Relaxed surfaces of Cu2HgSnTeSe3 (Cm)

Miller indices refer to the conventional cell with roughly a = 8.5 Å, b = 8.5 Å, c = 7.3 Å, beta = 125.6°. A slab's termination, or an adsorbate's site, needn't be the most stable one. Unless it was free, the lattice is the bulk crystal's, which may come from another functional.

A (001) slab (4 Cu, 2 Hg, 6 Se, 2 Sn and 2 Te atoms), relaxed in RPBE with the first 8 atoms held:
16
Lattice="6.1223 0 0 0.0035 6.1223 0 0 0 26.257" pbc="T T F"
Hg 1.538 1.537 10.223
Sn 4.678 4.675 10.238
Se 6.104 3.14 11.885
Se 3.144 6.102 11.885
Cu 4.541 1.637 13.129
Cu 1.64 4.54 13.129
Te 0.097 0.097 14.433
Se 3.087 3.085 14.506
Cu 4.709 1.475 8.346
Te 3.032 3.254 8.394
Se 0.132 5.938 8.563
Sn 1.653 1.652 16.217
Hg 4.649 4.65 16.263
Se 3.161 0.261 17.884
Se 0.112 3.007 17.881
Cu 1.638 4.697 17.964

A (001) slab with N added as an adsorbate (4 Cu, 2 Hg, 1 N, 6 Se, 2 Sn and 2 Te atoms), relaxed in RPBE with the first 11 atoms held:
17
Lattice="6.1223 0 0 0.0035 6.1223 0 0 0 26.257" pbc="T T F"
Cu 1.638 4.697 7.043
Se 3.161 0.261 7.123
Se 0.112 3.007 7.126
Hg 4.649 4.65 8.744
Sn 1.653 1.652 8.79
Se 3.087 3.085 10.501
Te 0.097 0.097 10.574
Cu 4.541 1.637 11.879
Cu 1.64 4.54 11.879
Se 6.104 3.14 13.122
Se 3.144 6.102 13.122
Hg 1.546 1.535 14.711
Sn 4.74 4.693 14.848
N 4.238 3.553 16.542
Se 0.088 6.052 16.545
Cu 4.914 1.801 16.614
Te 2.429 2.771 17.091

A (001) slab with N added as an adsorbate (4 Cu, 2 Hg, 1 N, 6 Se, 2 Sn and 2 Te atoms), relaxed in RPBE with the first 11 atoms held:
17
Lattice="6.1223 0 0 0.0035 6.1223 0 0 0 26.257" pbc="T T F"
Cu 4.709 1.475 7.096
Te 3.032 3.254 7.144
Se 0.132 5.938 7.313
Hg 1.538 1.537 8.973
Sn 4.678 4.675 8.988
Se 6.104 3.14 10.635
Se 3.144 6.102 10.635
Cu 4.541 1.637 11.879
Cu 1.64 4.54 11.879
Te 0.097 0.097 13.183
Se 3.087 3.085 13.256
N 0.912 0.445 14.989
Hg 4.491 4.732 15.061
Sn 1.996 2.12 15.473
Cu 1.668 5.343 16.364
Se 0.284 3.545 16.828
Se 3.541 0.537 16.908

A (001) slab with N added as an adsorbate (4 Cu, 2 Hg, 1 N, 6 Se, 2 Sn and 2 Te atoms), relaxed in RPBE with the first 11 atoms held:
17
Lattice="6.1223 0 0 0.0035 6.1223 0 0 0 26.257" pbc="T T F"
Cu 4.709 1.475 7.096
Te 3.032 3.254 7.144
Se 0.132 5.938 7.313
Hg 1.538 1.537 8.973
Sn 4.678 4.675 8.988
Se 6.104 3.14 10.635
Se 3.144 6.102 10.635
Cu 4.541 1.637 11.879
Cu 1.64 4.54 11.879
Te 0.097 0.097 13.183
Se 3.087 3.085 13.256
Sn 1.694 1.673 15.022
Hg 4.508 4.741 14.964
N 1.14 3.071 16.523
Se 3.267 0.468 16.734
Cu 2.124 4.63 16.699
Se 5.587 3.484 17.113

A (010) slab with Hg6Se4Sn2Te4 beyond the crystal's formula (8 Cu, 10 Hg, 16 Se, 6 Sn and 8 Te atoms), relaxed in r2SCAN+rVV10:
48
Lattice="8.3948 0 0 0.0989 11.6421 0 0 0 31.0413" pbc="T T F"
Te 6.982 5.067 7.187
Hg 0.22 3.393 8.368
Se 1.772 1.626 9.225
Hg 6.702 6.622 9.35
Te 4.287 4.698 11.123
Te 0.122 10.378 11.088
Se 4.63 10.222 11.161
Sn 6.519 8.458 11.35
Sn 2.165 2.9 11.372
Se 0.256 4.637 11.371
Hg 2.402 9.084 11.818
Hg 6.469 3.256 11.899
Cu 4.554 11.532 13.163
Se 2.364 1.188 13.294
Se 6.534 1.153 13.448
Cu 0.211 5.895 13.398
Cu 0.367 11.557 13.364
Cu 4.459 5.746 13.465
Se 2.35 7.03 13.504
Se 6.509 7.073 13.523
Hg 2.38 2.712 15.521
Sn 6.425 2.75 15.521
Te 0.212 4.47 15.521
Se 4.458 4.45 15.521
Sn 2.294 8.644 15.521
Hg 6.62 8.847 15.521
Se 0.377 10.406 15.521
Te 4.379 10.479 15.521
Se 2.35 7.03 17.538
Se 6.509 7.073 17.519
Se 6.534 1.153 17.593
Cu 4.459 5.746 17.576
Cu 0.211 5.895 17.643
Se 2.364 1.188 17.747
Cu 0.367 11.557 17.678
Cu 4.554 11.532 17.878
Hg 6.469 3.256 19.142
Hg 2.402 9.084 19.223
Sn 2.165 2.9 19.669
Se 0.256 4.637 19.671
Sn 6.519 8.458 19.692
Te 4.287 4.698 19.918
Se 4.63 10.222 19.88
Te 0.122 10.378 19.954
Hg 6.702 6.622 21.691
Se 1.772 1.626 21.817
Hg 0.22 3.393 22.673
Te 6.982 5.067 23.854

A (010) slab with HgSeSnTe beyond the crystal's formula (6 Cu, 4 Hg, 10 Se, 4 Sn and 4 Te atoms), relaxed in r2SCAN+rVV10:
28
Lattice="7.1478 0 0 -2.2761 6.8367 0 0 0 26.851" pbc="T T F"
Sn 1.548 6.485 6.833
Te 3.296 2.476 7.021
Se -1.067 6.202 7.179
Hg 5.612 3.724 7.609
Cu 0.034 0.025 9.145
Se 2.728 5.81 9.166
Se 0.233 2.44 9.298
Cu 2.478 3.404 9.272
Hg 1.438 6.786 11.209
Se 3.566 2.631 11.3
Sn -1.069 3.278 11.374
Te -1.231 6.052 11.375
Cu 2.461 3.423 13.272
Se 0.267 2.41 13.414
Se 2.703 5.828 13.437
Cu 0.025 0.004 13.579
Te 3.481 2.633 15.476
Sn 1.367 6.696 15.477
Hg -0.998 3.367 15.642
Se -1.146 6.05 15.551
Se 2.669 5.858 17.553
Cu -2.234 6.823 17.579
Se 0.292 2.392 17.685
Cu 2.47 3.443 17.706
Hg 3.176 0.305 19.241
Se 3.645 2.784 19.672
Te -1.416 5.894 19.83
Sn -0.888 3.067 20.018

A (010) slab with Sn2 beyond the crystal's formula (12 Cu, 6 Hg, 18 Se, 8 Sn and 6 Te atoms), relaxed in r2SCAN+rVV10:
50
Lattice="8.3948 0 0 0.0989 11.6421 0 0 0 26.851" pbc="T T F"
Sn 6.249 2.668 6.6
Se 4.526 4.679 6.823
Te 8.417 4.584 6.997
Sn 0.106 7.545 7.521
Hg 2.476 3.483 7.74
Se 6.267 1.31 8.965
Cu 4.402 5.619 8.984
Se 2.256 6.952 9.068
Se 2.192 1.359 9.317
Cu 0.177 5.65 9.429
Se 6.44 6.963 9.384
Cu 8.379 0.586 9.597
Cu 4.302 0.349 9.811
Hg 2.169 8.479 11.146
Hg 6.374 2.752 11.193
Te 4.281 4.592 11.31
Sn 6.374 8.671 11.327
Se 4.305 10.221 11.315
Te 0.15 10.394 11.319
Se 0.106 4.408 11.448
Sn 2.143 2.841 11.492
Cu 0.178 5.905 13.34
Cu 4.414 11.603 13.265
Se 2.215 1.16 13.445
Se 6.413 1.16 13.406
Se 6.467 7.095 13.386
Cu 4.375 5.905 13.511
Se 2.27 7.095 13.465
Cu 0.217 11.603 13.586
Sn 6.34 2.841 15.359
Se 4.304 4.408 15.403
Te 0.083 4.592 15.541
Sn 2.177 8.671 15.524
Se 0.108 10.221 15.536
Te 4.347 10.394 15.532
Hg 2.176 2.752 15.658
Hg 6.366 8.479 15.705
Cu 0.105 0.349 17.04
Cu 4.182 0.586 17.254
Cu 4.374 5.65 17.422
Se 6.389 1.359 17.534
Se 2.243 6.963 17.467
Se 6.454 6.952 17.783
Se 2.07 1.31 17.886
Cu 0.205 5.619 17.867
Hg 6.673 3.483 19.111
Sn 4.303 7.545 19.33
Te 4.219 4.584 19.854
Se 0.328 4.679 20.028
Sn 2.051 2.668 20.251

A (010) slab (12 Cu, 6 Hg, 18 Se, 6 Sn and 6 Te atoms), relaxed in r2SCAN+rVV10:
48
Lattice="8.3948 0 0 0.0989 11.6421 0 0 0 27.0786" pbc="T T F"
Se 6.257 1.049 7.157
Se 2.123 1.246 7.409
Cu 8.368 0.465 7.797
Cu 4.218 0.326 7.933
Sn 6.216 8.172 8.911
Hg 6.333 2.796 9.103
Te 4.192 4.611 9.213
Se 0.065 4.43 9.287
Sn 2.067 2.856 9.404
Te 8.248 10.217 9.435
Se 4.47 10.194 9.456
Hg 2.23 9.023 9.873
Cu 8.416 5.735 11.275
Se 6.388 7.05 11.344
Cu 4.251 0.006 11.375
Se 2.114 1.183 11.41
Se 6.305 1.257 11.492
Cu 4.35 5.746 11.488
Se 2.174 6.922 11.496
Cu 8.47 11.637 11.577
Hg 2.171 2.788 13.539
Sn 6.249 2.811 13.539
Se 4.279 4.484 13.539
Te 8.409 4.545 13.539
Sn 2.077 8.538 13.539
Hg 6.402 8.535 13.539
Se 0.107 10.262 13.539
Te 4.241 10.305 13.539
Cu 8.47 11.637 15.502
Se 6.305 1.257 15.587
Cu 4.35 5.746 15.59
Se 2.174 6.922 15.583
Cu 4.251 0.006 15.704
Se 2.114 1.183 15.669
Se 6.388 7.05 15.734
Cu 8.416 5.735 15.804
Hg 2.23 9.023 17.206
Se 4.47 10.194 17.622
Te 8.248 10.217 17.644
Sn 2.067 2.856 17.675
Se 0.065 4.43 17.791
Te 4.192 4.611 17.865
Hg 6.333 2.796 17.976
Sn 6.216 8.172 18.168
Cu 4.218 0.326 19.145
Cu 8.368 0.465 19.281
Se 2.123 1.246 19.67
Se 6.257 1.049 19.921

A (010) slab with HgSe3Sn3Te beyond the crystal's formula (10 Cu, 6 Hg, 18 Se, 8 Sn and 6 Te atoms), relaxed in r2SCAN+rVV10:
48
Lattice="8.3948 0 0 0.0989 11.6421 0 0 0 26.851" pbc="T T F"
Sn 6.359 2.848 6.699
Se 4.477 4.729 6.903
Te 0.171 4.66 7.136
Sn 0.136 7.583 7.64
Hg 2.644 3.337 7.952
Se 6.11 1.271 8.842
Cu 4.318 5.706 9.065
Se 2.219 6.973 9.269
Se 2.105 1.299 9.426
Se 6.431 6.957 9.449
Cu 8.233 0.797 9.561
Cu 0.164 5.665 9.581
Hg 6.371 2.609 11.066
Hg 2.394 8.744 11.219
Se 4.471 10.348 11.229
Te 0.137 10.424 11.222
Te 4.31 4.524 11.33
Sn 6.383 8.672 11.4
Sn 2.125 2.808 11.527
Se 0.058 4.344 11.531
Cu 4.436 11.526 13.305
Se 6.431 1.125 13.379
Cu 0.128 5.909 13.364
Se 2.228 7.103 13.397
Se 2.234 1.125 13.472
Cu 4.325 5.909 13.487
Se 6.425 7.103 13.454
Cu 0.238 11.526 13.546
Sn 6.322 2.808 15.324
Se 4.255 4.344 15.32
Te 0.113 4.524 15.521
Sn 2.186 8.672 15.451
Hg 6.591 8.744 15.632
Se 0.273 10.348 15.622
Te 4.334 10.424 15.629
Hg 2.174 2.609 15.785
Cu 4.036 0.797 17.29
Cu 4.362 5.665 17.27
Se 6.303 1.299 17.425
Se 2.233 6.957 17.402
Se 6.416 6.973 17.582
Cu 0.12 5.706 17.786
Se 1.912 1.271 18.009
Hg 6.841 3.337 18.899
Sn 4.333 7.583 19.211
Te 4.368 4.66 19.715
Se 0.279 4.729 19.948
Sn 2.161 2.848 20.152

A (010) slab with Hg2Se4Sn2Te2 beyond the crystal's formula (8 Cu, 6 Hg, 16 Se, 6 Sn and 6 Te atoms), relaxed in r2SCAN+rVV10:
42
Lattice="8.3948 0 0 0.0989 11.6421 0 0 0 26.7268" pbc="T T F"
Se 1.752 0.949 7.415
Te 0.222 10.919 8.757
Te 4.059 4.485 8.928
Se 4.372 10.28 8.957
Se 0.16 4.4 9.122
Sn 2.025 2.627 9.28
Hg 6.328 3.188 9.662
Hg 2.121 9.172 9.759
Sn 6.475 9.269 9.998
Cu 8.384 5.743 11.092
Se 6.23 6.895 11.111
Cu 4.498 11.422 11.061
Cu 4.13 5.674 11.214
Se 6.425 1.144 11.349
Se 2.067 7.017 11.272
Cu 0.314 11.56 11.301
Se 2.323 1.137 11.357
Sn 6.186 2.768 13.363
Hg 2.13 2.881 13.363
Se 4.251 4.52 13.363
Te 8.339 4.533 13.363
Hg 6.495 8.277 13.363
Sn 2.126 8.562 13.363
Se 0.131 10.219 13.363
Te 4.361 10.223 13.363
Se 2.323 1.137 15.37
Se 6.425 1.144 15.377
Cu 0.314 11.56 15.426
Cu 4.13 5.674 15.513
Se 2.067 7.017 15.455
Cu 8.384 5.743 15.635
Se 6.23 6.895 15.615
Cu 4.498 11.422 15.666
Sn 6.475 9.269 16.729
Hg 2.121 9.172 16.967
Hg 6.328 3.188 17.065
Sn 2.025 2.627 17.447
Se 0.16 4.4 17.605
Te 4.059 4.485 17.799
Se 4.372 10.28 17.769
Te 0.222 10.919 17.97
Se 1.752 0.949 19.312

A (010) slab with Cu2HgSeSnTe beyond the crystal's formula (12 Cu, 6 Hg, 16 Se, 6 Sn and 6 Te atoms), relaxed in r2SCAN+rVV10:
46
Lattice="8.3948 0 0 0.0989 11.6421 0 0 0 27.0786" pbc="T T F"
Se 2.246 1.572 7.091
Cu 0.852 0.008 7.931
Cu 3.521 11.593 8.154
Sn 6.206 7.961 8.937
Te 4.162 4.704 9.135
Se 0.121 4.548 9.192
Sn 2.076 2.884 9.337
Te 8.125 10.161 9.39
Se 4.488 10.046 9.478
Hg 6.363 3.259 9.888
Hg 2.142 9.021 9.871
Se 2.109 1.218 11.33
Cu 8.424 5.744 11.267
Cu 4.284 11.633 11.304
Se 6.383 7.048 11.414
Se 6.297 1.184 11.484
Cu 4.326 5.76 11.473
Se 2.164 6.933 11.527
Cu 0.129 11.622 11.516
Hg 2.16 2.789 13.539
Sn 6.224 2.789 13.539
Se 4.265 4.467 13.539
Te 8.384 4.511 13.539
Sn 2.077 8.563 13.539
Hg 6.404 8.666 13.539
Se 0.15 10.32 13.539
Te 4.195 10.372 13.539
Se 6.297 1.184 15.595
Cu 4.326 5.76 15.605
Se 2.164 6.933 15.552
Cu 0.129 11.622 15.562
Se 2.109 1.218 15.748
Se 6.383 7.048 15.665
Cu 8.424 5.744 15.812
Cu 4.284 11.633 15.774
Hg 6.363 3.259 17.191
Hg 2.142 9.021 17.208
Se 4.488 10.046 17.6
Sn 2.076 2.884 17.742
Te 8.125 10.161 17.688
Se 0.121 4.548 17.887
Te 4.162 4.704 17.944
Sn 6.206 7.961 18.142
Cu 3.521 11.593 18.924
Cu 0.852 0.008 19.148
Se 2.246 1.572 19.987

A (010) slab with Cu2Se2 beyond the crystal's formula (8 Cu, 3 Hg, 11 Se, 3 Sn and 3 Te atoms), relaxed in r2SCAN+rVV10:
28
Lattice="7.1478 0 0 -2.2761 6.8367 0 0 0 27.0786" pbc="T T F"
Se 2.846 5.653 6.959
Se 0.189 2.484 7.325
Cu 6.765 0.243 7.701
Cu 2.212 3.61 7.85
Hg 1.623 6.619 8.99
Se 3.585 2.501 9.409
Sn 6.044 3.307 9.354
Te -1.125 6.086 9.437
Cu 2.473 3.421 11.323
Se 0.248 2.439 11.407
Se 2.685 5.834 11.475
Cu 0.003 0.022 11.577
Te 3.44 2.622 13.539
Hg -1.036 3.39 13.539
Se -1.163 6.079 13.539
Sn 1.366 6.687 13.539
Cu 0.003 0.022 15.502
Se 2.685 5.834 15.604
Se 0.248 2.439 15.671
Cu 2.473 3.421 15.756
Te -1.125 6.086 17.641
Se 3.585 2.501 17.67
Sn 6.044 3.307 17.725
Hg 1.623 6.619 18.088
Cu 2.212 3.61 19.229
Cu 6.765 0.243 19.378
Se 0.189 2.484 19.754
Se 2.846 5.653 20.119

A (021) slab (8 Cu, 4 Hg, 12 Se, 4 Sn and 4 Te atoms), relaxed in r2SCAN+rVV10 with the first 16 atoms held:
32
Lattice="7.1726 0 0 -0.0579 8.3946 0 0 0 25.5289" pbc="T T F"
Te 1.003 4.137 10.541
Se 1.087 0.017 10.581
Se 4.966 6.297 10.747
Se 4.923 2.099 10.847
Cu 6.009 0.013 11.403
Sn 2.428 1.997 11.556
Cu 5.847 4.209 11.587
Hg 2.401 6.313 11.558
Te 5.698 8.317 13.942
Se 5.783 4.197 13.982
Se 2.547 2.083 14.147
Se 2.446 6.28 14.248
Cu 3.532 4.193 14.803
Hg 7.155 2.099 14.959
Sn 7.124 6.178 14.957
Cu 3.37 8.39 14.988
Te 3.477 8.34 7.061
Se 3.601 4.225 7.272
Se 0.409 2.122 7.402
Se 0.208 6.311 7.431
Hg 5.061 2.083 7.98
Cu 1.292 4.229 7.995
Sn 4.905 6.23 8.134
Cu 1.18 0.03 8.153
Se 3.336 0.175 17.389
Te 3.316 3.901 17.375
Se -0.027 6.256 17.588
Se 7.011 1.995 17.679
Cu 0.844 4.088 17.707
Hg 4.447 6.319 17.692
Cu 0.975 8.385 17.68
Sn 4.66 1.91 18.979

A (11-1) slab (12 Cu, 6 Hg, 18 Se, 6 Sn and 6 Te atoms), relaxed in r2SCAN+rVV10 with the first 22 atoms held:
48
Lattice="7.1726 0 0 -2.3343 10.8305 0 0 0 30.0957" pbc="T T F"
Se 5.983 3.819 11.855
Se 1.23 9.234 11.855
Hg 0.183 1.573 12.412
Hg 2.602 6.988 12.412
Se 2.748 2.07 13.054
Se 5.167 7.485 13.054
Cu -1.125 5.333 13.711
Cu 1.294 10.748 13.711
Te 5.957 0.518 14.571
Te 1.203 5.933 14.571
Sn 2.629 3.631 15.124
Sn 5.048 9.046 15.124
Se 5.123 4.155 15.611
Se 0.37 9.571 15.611
Cu 6.21 2.183 16.49
Cu 1.456 7.598 16.49
Se 1.288 2.702 17.127
Se 3.707 8.117 17.127
Hg 2.66 0.455 17.684
Hg 5.079 5.87 17.684
Se 5.224 0.953 18.326
Se 0.471 6.368 18.326
Se 0.414 3.493 7.781
Se 2.537 8.447 7.806
Hg 5.301 2.67 8.214
Cu 0.717 1.54 9.004
Te -1.066 7.225 8.965
Cu 3.657 6.872 9.105
Te 3.283 1.413 9.286
Sn 2.535 9.935 9.754
Sn 0.195 5.035 9.976
Se 2.754 5.184 10.422
Se -2.189 10.623 10.399
Cu -0.963 8.554 11.126
Cu 3.8 3.131 11.163
Cu 1.34 4.211 19.012
Cu 3.657 9.6 19.019
Te -1.12 10.227 19.802
Te 3.699 4.796 19.889
Sn 0.521 8.059 20.312
Sn 4.979 2.353 20.487
Se 0.432 2.812 20.829
Se 2.847 8.682 21.068
Cu 4.294 6.863 21.179
Cu 2.125 1.15 21.317
Hg -0.096 4.975 21.894
Se -0.89 7.248 22.409
Se 4.009 1.46 22.573

A (010) slab (6 Cu, 3 Hg, 9 Se, 3 Sn and 3 Te atoms), relaxed in r2SCAN+rVV10 with the first 8 atoms held:
24
Lattice="7.1478 0 0 -2.2761 6.8367 0 0 0 24.8696" pbc="T T F"
Se 3.532 2.648 11.33
Sn 6.036 3.285 11.33
Te -1.281 6.044 11.33
Hg 1.395 6.798 11.33
Cu 2.442 3.439 13.312
Se 0.249 2.42 13.363
Cu 0.006 0.021 13.539
Se 2.685 5.838 13.488
Sn 1.487 6.513 6.867
Te 3.238 2.507 7.035
Se -1.141 6.23 7.144
Hg 5.563 3.751 7.603
Cu 7.105 0.027 9.114
Se 2.64 5.843 9.205
Se 0.194 2.448 9.267
Cu 2.446 3.428 9.296
Te 3.575 2.646 15.452
Se -1.132 5.925 15.456
Sn 1.335 6.706 15.542
Hg -0.813 3.198 15.823
Cu 6.916 0.17 17.029
Cu 2.045 3.648 17.188
Se 2.628 5.879 17.575
Se 0.38 2.233 17.882

A (22-3) slab (10 Cu, 5 Hg, 15 Se, 5 Sn and 5 Te atoms), relaxed in r2SCAN+rVV10 with the first 8 atoms held:
40
Lattice="5.931 0 0 0.0901 16.6706 0 0 0 22.9377" pbc="T T F"
Se 0.038 1.244 11.282
Se 5.926 9.642 11.343
Hg 1.495 7.41 11.411
Cu 1.601 11.446 11.434
Cu 1.395 3.226 11.547
Sn 1.624 15.803 11.472
Se 5.935 5.176 11.568
Te 0.103 13.502 11.656
Se 0.193 13.663 7.083
Se 5.718 0.651 7.196
Sn 1.669 11.476 7.165
Se 5.958 5.405 7.321
Te 5.777 9.345 7.277
Hg 0.769 2.904 7.714
Cu 1.168 7.345 8.021
Cu 1.215 15.571 7.972
Hg 4.624 13.505 9.219
Cu 4.623 1.011 9.253
Se 3.113 7.571 9.271
Se 3.087 15.836 9.342
Sn 4.485 5.351 9.405
Cu 4.447 9.604 9.438
Te 3.011 2.999 9.53
Se 2.943 11.432 9.479
Se 3.116 11.736 13.337
Se 2.907 3.365 13.379
Cu 4.503 5.126 13.49
Sn 4.522 9.561 13.549
Se 3.086 15.682 13.592
Hg 4.616 1.317 13.653
Cu 4.503 13.703 13.748
Te 3.017 7.224 13.761
Cu 1.209 15.751 14.982
Cu 0.881 7.396 15.074
Hg 1.062 11.901 15.067
Se 5.794 5.351 15.476
Se 5.956 9.503 15.65
Se 5.778 14.01 15.719
Sn 1.707 3.514 15.752
Te 0.086 1.144 15.998

A (10-1) slab (8 Cu, 4 Hg, 12 Se, 4 Sn and 4 Te atoms), relaxed in r2SCAN+rVV10 with the first 16 atoms held:
32
Lattice="7.2056 0 0 0 8.3806 0 0 0 25.4705" pbc="T T F"
Se 0.257 2.033 10.531
Se 0.257 6.348 10.531
Se 3.551 4.19 10.734
Te 3.54 0 10.837
Sn 6.211 0 11.549
Cu 2.456 2.209 11.518
Hg 6.144 4.19 11.451
Cu 2.456 6.172 11.518
Se 2.731 2.157 13.922
Se 2.731 6.223 13.922
Se 6.025 0 14.125
Te 6.014 4.19 14.228
Hg 1.412 0 14.842
Cu 4.93 1.981 14.909
Sn 1.479 4.19 14.94
Cu 4.93 6.399 14.909
Se 0.882 0 7.234
Te 1.003 4.19 7.248
Se 4.917 2.136 7.27
Se 4.917 6.245 7.27
Hg 3.378 0 7.895
Cu 7.171 1.985 8.114
Sn 3.641 4.19 8.12
Cu 7.171 6.396 8.114
Se 5.153 1.895 17.314
Se 5.153 6.486 17.314
Cu 0.234 2.135 17.643
Se 1.343 4.19 17.573
Cu 0.234 6.245 17.643
Te 1.508 0 17.704
Hg 4.044 4.19 17.671
Sn 4.123 0 18.954

A (31-3) slab (10 Cu, 5 Hg, 15 Se, 5 Sn and 5 Te atoms), relaxed in r2SCAN+rVV10 with the first 14 atoms held:
40
Lattice="7.2056 0 0 -2.4739 13.0203 0 0 0 25.0685" pbc="T T F"
Sn 3.737 4.041 10.835
Se 1.077 8.299 11.14
Cu -0.018 6.182 11.381
Se 4.988 10.435 11.505
Hg 3.67 8.112 11.832
Te 1.066 12.318 12.33
Cu -0.018 10.008 12.413
Se 0.257 1.34 12.564
Sn 3.737 12.133 13.017
Se 3.551 3.37 13.322
Cu 2.456 1.253 13.563
Se 0.257 5.506 13.688
Hg 6.144 3.183 14.014
Te 3.54 7.389 14.513
Se 2.451 7.749 7.159
Te -1.423 9.51 7.719
Hg 1.543 5.813 8.372
Se 2.484 11.456 8.383
Se 0.889 0.339 8.624
Cu 4.36 7.633 8.559
Sn 1.11 9.386 8.756
Cu 4.718 11.281 9.247
Se 4.905 2.349 9.347
Hg 3.255 0.192 9.562
Cu -0.213 1.619 10.222
Te 0.969 4.03 10.205
Se 5.006 6.307 10.357
Cu 2.41 5.006 14.661
Se 0.162 9.401 14.76
Cu 2.465 9.539 15.124
Sn -0.994 7.097 15.334
Se 3.536 11.557 15.591
Hg -0.974 11.528 15.73
Se 2.594 0.808 15.922
Cu 4.891 0.526 16.159
Te 6.114 2.584 16.784
Se 2.594 4.601 16.974
Cu 4.882 4.768 17.252
Se -0.802 6.435 17.71
Sn 1.634 2.376 17.963

A (221) slab (10 Cu, 5 Hg, 15 Se, 5 Sn and 5 Te atoms), relaxed in r2SCAN+rVV10 with the first 8 atoms held:
40
Lattice="5.931 0 0 0.0499 16.5709 0 0 0 22.9273" pbc="T T F"
Se 5.925 0.946 11.318
Te 0.073 9.144 11.307
Cu 4.566 15.579 11.339
Sn 4.529 3.11 11.527
Cu 4.38 7.179 11.452
Hg 4.471 11.457 11.471
Se 5.906 5.308 11.62
Se 0.087 13.656 11.559
Se 5.938 5.358 7.044
Sn 4.343 7.485 7.11
Te 5.966 13.4 7.098
Se 0.171 1.422 7.259
Se 0.15 9.422 7.371
Cu 5 3.394 7.799
Hg 4.921 15.871 7.835
Cu 4.853 11.3 7.962
Te 2.97 3.032 9.234
Cu 1.331 1.032 9.281
Hg 1.358 5.419 9.277
Cu 1.585 9.258 9.253
Se 2.929 11.277 9.278
Sn 1.556 13.486 9.394
Se 3.087 7.44 9.473
Se 2.888 15.725 9.592
Se 2.929 7.071 13.388
Te 3.133 15.328 13.429
Cu 1.447 13.434 13.533
Se 2.941 3.239 13.562
Cu 1.425 5.184 13.598
Sn 1.62 9.308 13.618
Hg 1.365 0.918 13.695
Se 2.962 11.537 13.703
Cu 4.966 11.456 14.92
Cu 4.749 2.801 14.956
Hg 5.036 7.01 15.098
Se 0.057 9.433 15.629
Se 0.289 13.303 15.591
Te 0.255 4.705 15.806
Se 5.866 0.998 15.889
Sn 4.563 15.28 15.873

A (40-1) slab (12 Cu, 6 Hg, 18 Se, 6 Sn and 6 Te atoms), relaxed in r2SCAN+rVV10 with the first 18 atoms held:
48
Lattice="8.3806 0 0 -4.1903 12.3425 0 0 0 25.6436" pbc="T T F"
Te 4.19 1.176 10.585
Hg 0 9.013 11.099
Sn 4.19 8.97 11.21
Se -2.157 10.517 11.665
Se 2.157 10.517 11.665
Cu 2.209 5.475 12.057
Cu 6.172 5.475 12.057
Se 4.19 6.741 12.515
Te 0 6.65 12.565
Hg 0 2.144 13.079
Sn 4.19 2.102 13.189
Se 2.157 3.649 13.644
Se 6.223 3.649 13.644
Cu -1.981 10.949 14.036
Cu 1.981 10.949 14.036
Te 4.19 12.125 14.544
Se 0 12.215 14.495
Hg 4.19 7.619 15.058
Sn 0 10.501 6.776
Se -1.904 12.136 7.731
Se 1.904 12.136 7.731
Hg 4.19 10.985 7.77
Te 4.19 8.22 8.497
Se 0 8.384 8.502
Sn 0 3.296 8.632
Cu -1.934 7.132 8.807
Cu 1.934 7.132 8.807
Hg 4.19 3.806 9.689
Se 1.892 4.987 9.709
Se 6.488 4.987 9.709
Cu 1.939 0.028 10.093
Cu 6.442 0.028 10.093
Se 0 1.384 10.51
Sn 0 7.452 15.237
Se -2.012 9.106 15.529
Se 2.012 9.106 15.529
Cu 2.02 4.164 16.007
Cu 6.361 4.164 16.007
Se 0 5.326 16.618
Te 4.19 5.35 16.624
Sn 0 0.838 17.133
Hg 4.19 0.657 17.254
Se 2.061 2.287 17.53
Se 6.32 2.287 17.53
Cu -2.185 10.208 17.584
Cu 2.185 10.208 17.584
Se 4.19 10.992 18.495
Te 0 10.65 18.677
